Relaxed structures: F-43m BP(110) on F-43m ZnS(110)

3 cells of BP(110) on 2 of ZnS(110), with [1-1-2] along [001]; the film is strained by −3.1% and −3.1% in the plane and +1.1% along its normal. The learned potential PET-MAD placed the film on the substrate, for up to three pairs of terminations. DFT then relaxed up to 6 Å on each side of the interface, with the rest of the substrate held and the rest of the film rigid, and the same atoms of each slab alone.

The strained slab of F-43m BP(110) alone (42 B and 42 P atoms), relaxed in r2SCAN+rVV10:
84
Lattice="0 5.3705 0 -7.595 0 0 0 0 34.56" pbc="T T F"
P -4.349 1.586 6.548
P -1.817 3.376 6.549
P -6.881 5.167 6.548
B -2.534 1.704 7.066
B -0.001 3.494 7.066
B -5.065 5.284 7.066
B -7.435 0.582 8.354
P -1.746 0.591 8.376
P -6.809 2.382 8.375
B -4.903 2.372 8.354
P -4.278 4.172 8.376
B -2.372 4.162 8.354
P -4.281 1.492 9.983
B -2.371 1.475 10.013
B -7.434 3.265 10.012
P -1.749 3.282 9.984
P -6.813 5.072 9.984
B -4.903 5.055 10.012
B -7.432 0.576 11.612
P -1.747 0.591 11.619
P -6.81 2.382 11.619
B -4.9 2.366 11.612
P -4.279 4.172 11.619
B -2.369 4.156 11.612
P -4.279 1.489 13.232
B -2.369 1.471 13.232
B -7.432 3.261 13.232
P -1.748 3.279 13.232
P -6.811 5.069 13.232
B -4.901 5.051 13.232
B -7.432 0.576 14.851
P -1.748 0.594 14.85
P -6.811 2.384 14.85
B -4.901 2.366 14.851
P -4.279 4.174 14.85
B -2.369 4.156 14.851
P -4.279 1.489 16.469
B -2.369 1.471 16.47
B -7.432 3.261 16.47
P -1.748 3.279 16.469
P -6.811 5.069 16.469
B -4.901 5.051 16.47
B -7.432 0.576 18.089
P -1.748 0.594 18.088
P -6.811 2.384 18.088
B -4.901 2.366 18.089
P -4.279 4.174 18.088
B -2.369 4.156 18.089
P -4.279 1.489 19.707
B -2.369 1.471 19.707
B -7.432 3.261 19.707
P -1.748 3.279 19.707
P -6.811 5.069 19.707
B -4.901 5.051 19.707
B -7.432 0.576 21.326
P -1.748 0.594 21.326
P -6.811 2.384 21.326
B -4.901 2.366 21.326
P -4.279 4.174 21.326
B -2.369 4.156 21.326
P -4.279 1.489 22.945
B -2.369 1.471 22.945
B -7.432 3.261 22.945
P -1.748 3.279 22.945
P -6.811 5.069 22.945
B -4.901 5.051 22.945
B -7.431 0.576 24.549
B -4.899 2.366 24.549
B -2.368 4.156 24.549
P -1.75 0.596 24.572
P -6.813 2.386 24.572
P -4.282 4.176 24.572
P -4.276 1.477 26.177
B -2.37 1.468 26.215
B -7.433 3.259 26.215
P -1.744 3.267 26.177
B -4.902 5.049 26.215
P -6.807 5.058 26.177
B -7.589 0.789 27.487
B -5.057 2.579 27.487
B -2.526 4.37 27.487
P -1.805 0.666 27.996
P -6.868 2.456 27.996
P -4.337 4.247 27.996
